Relaxed point defects in Ta3W (Immm)

Each is one defect in a periodic cell, named by the atoms that it adds and removes. Nearby atoms may have rearranged, and its site needn't be the most stable one. Unless it was free, the lattice is the bulk crystal's, which may come from another functional.

Cr in place of one Ta atom (CrTa35W12), relaxed in r2SCAN:
48
Lattice="-9.7727 0 0 -3.2576 -9.2449 0 0 -4.6225 9.2633" pbc="T T T"
Ta -12.993 -9.244 0.036
Ta -9.8 -9.242 0.037
Ta -6.51 -9.24 0.003
W -8.143 -6.93 0.011
W -4.877 -6.934 0.011
Ta -9.769 -4.621 0.013
Ta -6.51 -4.611 0.012
Ta -3.251 -4.627 0.01
W -4.886 -2.305 0.011
W -1.619 -2.308 0.007
Ta -9.812 -6.989 2.237
Ta -3.209 -6.993 2.236
Ta -6.509 -6.93 2.243
Ta -9.724 -2.251 2.236
Ta -3.252 -2.309 2.239
Ta -6.554 -2.246 2.239
Cr -11.396 -9.243 2.386
Ta -8.135 -9.24 2.4
Ta -4.885 -9.243 2.401
Ta -8.145 -4.617 2.405
Ta -4.881 -4.619 2.407
Ta -1.618 -4.622 2.405
Ta -11.398 -11.556 4.634
Ta -8.143 -11.547 4.631
Ta -4.876 -11.548 4.631
W -9.802 -9.241 4.571
W -6.51 -9.242 4.632
W -3.218 -9.243 4.572
Ta -11.397 -6.928 4.635
Ta -8.145 -6.935 4.631
Ta -4.874 -6.937 4.631
W -9.768 -4.619 4.63
W -6.51 -4.617 4.631
W -3.252 -4.622 4.631
Ta -11.396 -9.24 6.847
Ta -8.143 -9.245 6.862
Ta -4.878 -9.243 6.865
Ta -8.139 -4.623 6.871
Ta -4.886 -4.619 6.874
Ta -1.618 -4.616 6.875
Ta -9.768 -11.552 7.029
Ta -6.51 -11.55 7.037
Ta -3.252 -11.55 7.031
Ta -9.767 -6.933 7.03
Ta -6.509 -6.933 7.038
Ta -3.253 -6.931 7.03
W -11.396 -11.555 9.259
W -8.139 -6.931 9.262

Cr in place of one W atom (CrTa36W11), relaxed in r2SCAN:
48
Lattice="-9.7727 0 0 -3.2576 -9.2449 0 0 -4.6225 9.2633" pbc="T T T"
Ta -13.006 -9.215 0
Ta -9.795 -9.213 0
Cr -11.401 -6.934 0
W -8.152 -6.933 0
W -4.878 -6.934 0
Ta -9.797 -4.652 0
Ta -3.235 -4.654 0
Ta -6.514 -4.621 0.001
W -8.146 -2.308 0.001
W -4.886 -2.311 0
W -1.626 -2.315 -0.001
Ta -3.258 -0.002 -0.001
Ta -9.801 -6.933 2.193
Ta -6.515 -6.935 2.229
Ta -3.23 -6.934 2.195
Ta -9.773 -2.311 2.227
Ta -6.514 -2.31 2.228
Ta -3.258 -2.313 2.226
Ta -11.401 -9.246 2.396
Ta -8.147 -9.242 2.395
Ta -4.883 -9.244 2.395
Ta -8.148 -4.623 2.396
Ta -4.882 -4.625 2.395
Ta -1.631 -4.62 2.395
Ta -11.402 -11.557 4.638
Ta -8.147 -11.556 4.636
Ta -4.882 -11.555 4.637
W -9.774 -9.245 4.631
W -6.515 -9.245 4.632
W -3.256 -9.245 4.632
Ta -8.148 -6.935 4.626
Ta -4.883 -6.934 4.628
Ta -1.629 -6.932 4.625
W -9.773 -4.622 4.632
W -6.516 -4.622 4.634
W -3.257 -4.623 4.629
Ta -11.402 -9.244 6.867
Ta -8.147 -9.246 6.868
Ta -4.884 -9.248 6.869
Ta -8.142 -4.625 6.869
Ta -4.891 -4.62 6.868
Ta -1.625 -4.622 6.867
Ta -6.515 -11.555 7.034
Ta -9.773 -6.934 7.036
Ta -6.514 -6.932 7.037
Ta -3.259 -6.935 7.036
Ta -9.8 -11.556 7.068
Ta -3.23 -11.557 7.07
